Relaxed structures from a DFT study of an O vacancy in amorphous In-Ga oxide (In:Ga = 1:1)

They can include metastable forms and reference structures, such as a clean host or a free molecule. Learned potentials proposed many of the starting structures, and made any amorphous part.

A periodic cell (Ga36In36O107), relaxed in r2SCAN:
179
Lattice="13.1439 0 0 0 13.1439 0 0 0 13.1439" pbc="T T T"
In 10.483 7.446 0.209
O 5.725 7.556 0.173
O 3.781 12.787 0.167
O 13.01 4.027 0.262
Ga 12.76 9.98 0.423
In 2.724 10.8 0.417
Ga 5.369 3.528 0.53
Ga 8.005 0.359 0.62
O 12.711 0.889 0.559
O 9.535 5.506 0.567
In 7.434 6.398 0.644
In 8.041 10.151 0.805
O 12.19 6.451 0.934
O 11.386 11.408 0.88
O 6.921 4.422 1.008
Ga 8.29 3.21 1.068
O 8.705 8.146 1.059
O 0.909 11.251 1.304
In 0.849 2.46 1.395
O 3.373 7.58 1.413
In 11.346 4.419 1.478
O 7.373 1.732 1.694
In 3.724 0.911 1.792
O 7.929 12.051 1.778
Ga 11.967 12.905 1.827
O 9.876 3.06 1.891
O 4.704 2.738 1.996
In 5.24 8.494 2.006
O 12.438 9.064 2.017
O 4.18 10.5 2.083
O 10.329 0.415 2.545
O 1.876 0.983 2.6
O 6.852 9.689 2.627
O 6.768 6.897 2.668
O 1.826 3.789 2.754
O 12.336 2.744 2.86
O 5.298 0.36 3.048
In 6.063 11.626 3.024
In 12.33 7.316 3.064
O 9.597 10.022 3.135
O 4.169 5.4 3.247
In 0.384 10.461 3.182
Ga 6.087 2.113 3.318
In 2.71 6.964 3.302
In 8.405 8.223 3.277
Ga 10.61 2.103 3.41
O 11.573 5.273 3.436
O 12.683 12.379 3.444
O 1.977 9.002 3.524
O 6.762 3.899 3.63
In 9.365 12.035 3.575
Ga 5.983 5.543 3.674
Ga 3.32 3.843 3.811
O 0.827 6.341 3.821
Ga 3.525 10.113 3.797
O 10.355 7.46 3.99
O 4.431 8.318 4.023
In 0.298 4.252 4.152
In 1.259 0.112 4.343
O 2.234 11.354 4.453
O 4.512 2.652 4.554
O 9.698 3.511 4.578
Ga 10.159 5.552 4.626
O 7.498 11.982 4.745
O 7.361 1.803 4.807
O 8.327 5.705 4.81
O 12.672 9.227 4.76
O 4.972 10.884 4.808
In 10.584 9.455 4.946
O 10.765 1.237 5.115
Ga 7.885 3.689 5.103
O 8.219 8.709 5.324
O 10.451 11.527 5.339
O 2.289 4.271 5.387
O 5.731 6.09 5.43
In 1.443 9.008 5.572
O 2.733 7.21 5.707
Ga 7.084 0.347 5.835
O 12.811 3.208 5.81
Ga 4.573 7.493 5.768
O 2.616 0.678 5.856
In 6.776 10.202 5.854
Ga 11.46 12.919 5.97
Ga 4.115 1.747 6.07
O 0.153 12.958 6.119
O 5.293 0.327 6.274
In 7.491 6.867 6.314
In 10.843 2.965 6.37
O 10.727 5.189 6.356
In 3.736 11.894 6.377
Ga 2.394 5.598 6.645
O 5.864 8.402 6.717
O 7.269 4.175 6.904
O 2.756 10.056 6.854
O 10.73 8.879 6.98
O 0.819 8.334 7.407
O 7.817 13.075 7.507
Ga 1.185 0.516 7.556
O 9.27 2.32 7.581
In 0.689 3.116 7.626
O 3.98 5.842 7.552
O 5.388 11.195 7.634
O 4.159 2.583 7.723
O 7.758 10.05 7.746
O 11.015 0.103 7.769
O 1.041 5.182 7.825
Ga 12.28 8.601 7.91
In 5.349 4.328 7.971
O 8.688 7.154 8.023
Ga 9.194 8.989 7.974
O 2.955 13.037 8.239
In 10.632 5.557 8.315
Ga 2.38 8.958 8.346
Ga 9.343 0.534 8.478
Ga 8.198 3.506 8.456
O 11.831 3.711 8.614
Ga 6.413 12.43 8.56
In 5.851 9.426 8.695
O 4.077 8.399 8.82
O 12.035 6.959 8.899
O 0.467 12.518 8.887
Ga 4.012 1.229 9.156
O 5.826 0.831 9.333
O 5.984 6.114 9.281
O 12.027 9.761 9.298
In 11.697 11.87 9.292
O 9.058 4.848 9.441
Ga 3.997 6.606 9.41
O 6.678 3.39 9.506
Ga 0.583 5.968 9.528
O 2.053 7.096 9.497
O 9.586 12.013 9.573
O 9.266 9.096 9.841
O 1.812 9.867 9.82
In 2.157 11.861 9.932
In 7.873 7.091 10.037
O 8.937 1.527 10.071
O 3.86 4.814 10.088
O 6.739 11.326 10.061
Ga 12.265 3.236 10.366
Ga 8.499 10.755 10.369
O 2.992 2.047 10.473
O 0.646 4.302 10.537
O 6.519 8.636 10.514
In 11.372 8.296 10.639
O 3.933 12.776 10.683
O 11.952 1.448 10.849
In 6.974 1.695 10.936
In 5.763 4.718 11.007
O 9.929 6.886 11.271
O 13.124 6.907 11.264
In 1.924 8.3 11.255
O 11.9 11.951 11.413
In 2.622 3.882 11.54
O 3.909 7.476 11.463
Ga 10.049 1.844 11.578
O 10.903 3.582 11.551
In 9.308 4.833 11.635
O 7.426 5.823 11.697
O 1.449 12.868 11.687
Ga 2.958 0.805 11.929
Ga 5.311 8.815 11.948
O 3.924 10.159 11.928
In 5.399 11.827 11.88
Ga 12.896 0.283 11.964
O 5.562 2.794 11.996
O 9.003 10.791 12.177
O 6.843 0.135 12.35
O 8.512 2.87 12.34
O 11.422 9.115 12.524
Ga 10.442 11.851 12.513
O 2.062 5.711 12.636
O 9.686 0.422 12.795
O 4.509 4.921 12.832
Ga 0.246 5.746 12.763
O 1.234 9.405 12.772
O 6.268 10.207 12.921
O 2.491 2.272 13.076
Ga 3.718 6.536 13.105

A periodic cell (Ga36In36O107), relaxed in HSE06:
179
Lattice="13.1439 0 0 0 13.1439 0 0 0 13.1439" pbc="T T T"
In 10.497 7.432 0.178
O 5.896 7.653 0.217
O 3.771 12.746 0.186
O 12.972 3.983 0.308
Ga 12.812 9.925 0.384
Ga 5.402 3.546 0.543
In 2.765 10.765 0.451
Ga 7.998 0.338 0.608
O 12.722 0.871 0.587
O 9.549 5.512 0.55
In 7.477 6.381 0.66
In 8.014 10.124 0.767
O 11.415 11.38 0.852
O 6.958 4.416 1.042
O 12.172 6.431 0.969
Ga 8.304 3.182 1.06
O 8.753 8.154 1.076
O 0.935 11.193 1.26
In 0.845 2.456 1.425
O 3.423 7.515 1.402
In 11.332 4.423 1.518
O 7.398 1.71 1.697
In 3.728 0.911 1.782
O 7.935 12.022 1.755
Ga 11.957 12.87 1.821
O 9.88 3.056 1.902
O 4.736 2.707 1.974
In 5.262 8.444 2.032
O 12.491 9.037 1.993
O 4.199 10.442 2.074
O 10.341 0.393 2.562
O 1.896 1.003 2.607
O 6.86 9.689 2.596
O 6.784 6.885 2.692
O 1.809 3.792 2.8
O 12.334 2.755 2.893
O 5.303 0.337 3.018
In 6.075 11.614 3.011
In 12.308 7.315 3.062
In 0.415 10.444 3.149
O 9.614 10.02 3.173
Ga 6.08 2.1 3.308
O 4.153 5.398 3.312
In 2.698 6.941 3.272
In 8.424 8.241 3.268
Ga 10.612 2.095 3.408
O 12.714 12.345 3.407
O 11.554 5.283 3.466
O 1.994 8.967 3.513
In 9.358 12.022 3.567
O 6.72 3.891 3.661
Ga 5.981 5.546 3.702
O 0.816 6.358 3.824
Ga 3.526 10.099 3.792
Ga 3.288 3.855 3.873
O 10.352 7.47 4.018
O 4.425 8.304 4.018
In 0.275 4.268 4.169
In 1.268 0.089 4.311
O 2.215 11.346 4.338
O 4.471 2.623 4.538
O 9.671 3.518 4.576
Ga 10.135 5.563 4.651
O 12.679 9.215 4.73
O 7.497 11.976 4.739
O 7.342 1.796 4.803
O 8.303 5.704 4.819
O 4.975 10.884 4.791
In 10.613 9.479 4.949
O 10.764 1.263 5.115
Ga 7.865 3.686 5.106
O 8.16 8.703 5.297
O 10.473 11.55 5.311
O 2.26 4.281 5.438
O 5.721 6.098 5.461
In 1.419 8.915 5.529
O 2.73 7.192 5.733
Ga 4.56 7.501 5.749
Ga 7.086 0.34 5.829
O 2.639 0.629 5.832
In 6.759 10.195 5.837
O 12.764 3.319 5.86
Ga 11.454 12.944 5.967
Ga 4.117 1.732 6.064
O 0.145 13.038 6.072
O 5.299 0.319 6.274
In 10.805 2.984 6.348
In 7.482 6.894 6.296
O 10.631 5.188 6.396
In 3.759 11.903 6.365
Ga 2.374 5.602 6.696
O 5.814 8.424 6.72
O 2.781 10.049 6.714
O 7.25 4.146 6.904
O 10.718 8.956 6.979
O 0.826 8.402 7.419
Ga 1.179 0.59 7.504
O 7.802 13.099 7.513
O 9.291 2.341 7.612
O 3.946 5.83 7.612
O 4.198 2.601 7.699
In 0.655 3.179 7.662
O 7.723 10.072 7.713
O 5.343 11.2 7.67
O 10.991 0.087 7.758
O 1.034 5.237 7.909
Ga 12.271 8.652 7.916
In 5.365 4.356 7.977
O 8.6 7.215 8.014
Ga 9.165 9.016 7.96
Ga 2.403 9.065 8.249
O 2.956 13.115 8.228
In 10.705 5.53 8.353
Ga 9.336 0.545 8.485
Ga 8.2 3.532 8.453
Ga 6.41 12.427 8.56
O 11.849 3.728 8.668
In 5.834 9.411 8.675
O 0.431 12.594 8.823
O 11.982 7.039 8.862
O 4.019 8.42 8.877
Ga 4.036 1.284 9.12
O 5.95 6.103 9.296
O 12.044 9.789 9.32
In 11.693 11.881 9.288
O 5.81 0.808 9.369
O 9.064 4.888 9.42
Ga 3.947 6.585 9.447
O 6.683 3.403 9.504
O 9.59 12.042 9.581
Ga 0.609 5.944 9.671
O 2.025 7.126 9.692
O 1.878 10.02 9.696
O 9.29 9.144 9.806
In 2.11 12.007 9.874
In 7.858 7.059 10.025
O 8.923 1.53 10.08
O 3.842 4.797 10.137
O 6.758 11.33 10.052
Ga 12.277 3.235 10.416
Ga 8.518 10.77 10.364
O 3.066 2.009 10.501
O 0.738 4.148 10.496
O 6.539 8.63 10.47
In 11.336 8.265 10.601
O 3.914 12.704 10.719
O 11.925 1.46 10.889
In 6.974 1.718 10.934
In 5.744 4.729 11.022
O 12.793 6.547 11.231
In 2.329 8.636 11.17
O 9.822 6.935 11.263
O 11.894 11.973 11.4
O 10.882 3.595 11.543
In 2.617 3.817 11.545
O 4.038 7.401 11.491
Ga 10.039 1.847 11.58
In 9.306 4.849 11.624
O 1.423 12.924 11.649
O 7.414 5.8 11.7
In 5.421 11.841 11.828
Ga 2.971 0.769 11.948
O 3.914 10.026 11.943
Ga 12.874 0.296 11.987
O 5.596 2.825 12.008
Ga 5.418 8.78 11.964
O 9.022 10.773 12.175
O 6.831 0.157 12.34
O 8.524 2.874 12.343
O 11.486 9.052 12.487
Ga 10.449 11.845 12.511
O 2.008 5.617 12.647
O 1.287 9.349 12.72
O 9.68 0.41 12.793
Ga 0.19 5.687 12.778
O 6.278 10.267 12.847
O 4.539 4.942 12.877
O 2.495 2.238 13.092
Ga 3.601 6.472 13.078
